Relaxed crystal structures

Cs2AgGaBr6 (Fm-3m), relaxed in r2SCAN+rVV10:
{"group": "Fm-3m", "cell": {"a": 10.729}, "sites": [["Cs", "8c", 0.25, 0.25, 0.25], ["Ag", "4b", 0.5, 0.5, 0.5], ["Ga", "4a", 0, 0, 0], ["Br", "24e", 0.2385, 0, 0]]}

Cs2GaSbBr6 (Fm-3m), relaxed in r2SCAN+rVV10:
{"group": "Fm-3m", "cell": {"a": 11.273}, "sites": [["Cs", "8c", 0.25, 0.25, 0.25], ["Sb", "4b", 0.5, 0.5, 0.5], ["Ga", "4a", 0, 0, 0], ["Br", "24e", 0.2517, 0, 0]]}

Cs2InGaBr6 (Fm-3m), relaxed in r2SCAN+rVV10:
{"group": "Fm-3m", "cell": {"a": 11.109}, "sites": [["Cs", "8c", 0.25, 0.25, 0.25], ["In", "4b", 0.5, 0.5, 0.5], ["Ga", "4a", 0, 0, 0], ["Br", "24e", 0.231, 0, 0]]}

Rb2AgGaBr6 (I4/m), relaxed in r2SCAN+rVV10:
{"group": "I4/m", "cell": {"a": 7.39, "c": 10.923}, "sites": [["Rb", "4d", 0, 0.5, 0.25], ["Ag", "2b", 0, 0, 0.5], ["Ga", "2a", 0, 0, 0], ["Br", "4e", 0, 0, 0.235], ["Br", "8h", 0.1952, 0.2844, 0]]}

Bi2GaTe2Br5 (P-1), relaxed in r2SCAN+rVV10:
{"group": "P-1", "cell": {"a": 7.013, "b": 8.575, "c": 12.196, "alpha": 79.8, "beta": 69.96, "gamma": 72.17}, "sites": [["Bi", "2i", 0.64, 0.8116, 0.1098], ["Bi", "2i", 0.623, 0.3147, 0.1197], ["Te", "2i", 0.3069, 0.1335, 0.1464], ["Te", "2i", 0.3094, 0.6411, 0.1379], ["Ga", "2i", 0.615, 0.7379, 0.4273], ["Br", "1a", 0, 0, 0], ["Br", "1c", 0, 0.5, 0], ["Br", "2i", 0.7776, 0.9458, 0.3181], ["Br", "2i", 0.7797, 0.5073, 0.3141], ["Br", "2i", 0.2697, 0.8231, 0.4255], ["Br", "2i", 0.7074, 0.6686, 0.5988]]}

Cs2GaSnBr6 (R3m), relaxed in r2SCAN+rVV10:
{"group": "R3m", "cell": {"a": 7.945, "c": 38.875}, "sites": [["Cs", "3a", 0, 0, 0.121], ["Cs", "3a", 0, 0, 0.3724], ["Cs", "3a", 0, 0, 0.6258], ["Cs", "3a", 0, 0, 0.8741], ["Ga", "3a", 0, 0, 0.0008], ["Ga", "3a", 0, 0, 0.745], ["Sn", "3a", 0, 0, 0.4947], ["Sn", "3a", 0, 0, 0.251], ["Br", "9b", 0.3066, 0.1533, 0.0365], ["Br", "9b", 0.3294, 0.1647, 0.7881], ["Br", "9b", 0.34, 0.17, 0.5426], ["Br", "9b", 0.3632, 0.1816, 0.2941]]}

GaNbBr6 (R-3), relaxed in r2SCAN+rVV10:
{"group": "R-3", "cell": {"a": 6.672, "c": 18.473}, "sites": [["Nb", "3a", 0, 0, 0], ["Ga", "3b", 0, 0, 0.5], ["Br", "18f", 0.3251, 0.2959, 0.0784]]}

Cs2AgGaBr6 (R-3m), relaxed in r2SCAN+rVV10:
{"group": "R-3m", "cell": {"a": 7.58, "c": 38.323}, "sites": [["Cs", "6c", 0, 0, 0.1239], ["Cs", "6c", 0, 0, 0.2917], ["Ag", "6c", 0, 0, 0.4118], ["Ga", "3a", 0, 0, 0], ["Ga", "3b", 0, 0, 0.5], ["Br", "18h", 0.1602, -0.1602, 0.4617], ["Br", "18h", 0.1752, -0.1752, 0.6279]]}

Cs2AgGaBr6 (P21/m), relaxed in r2SCAN+rVV10:
{"group": "P2_1/m", "cell": {"a": 6.748, "b": 7.184, "c": 14.775, "beta": 91.55}, "sites": [["Cs", "2e", 0.8744, 0.25, 0.3989], ["Cs", "2e", 0.9366, 0.75, 0.1128], ["Ag", "2e", 0.3967, 0.75, 0.3969], ["Ga", "2e", 0.4504, 0.25, 0.1543], ["Br", "4f", 0.5516, -0.0116, 0.2349], ["Br", "2e", 0.1006, 0.25, 0.1382], ["Br", "2e", 0.5884, 0.25, 0.0099], ["Br", "2e", 0.0373, 0.75, 0.3429], ["Br", "2e", 0.6365, 0.75, 0.5295]]}
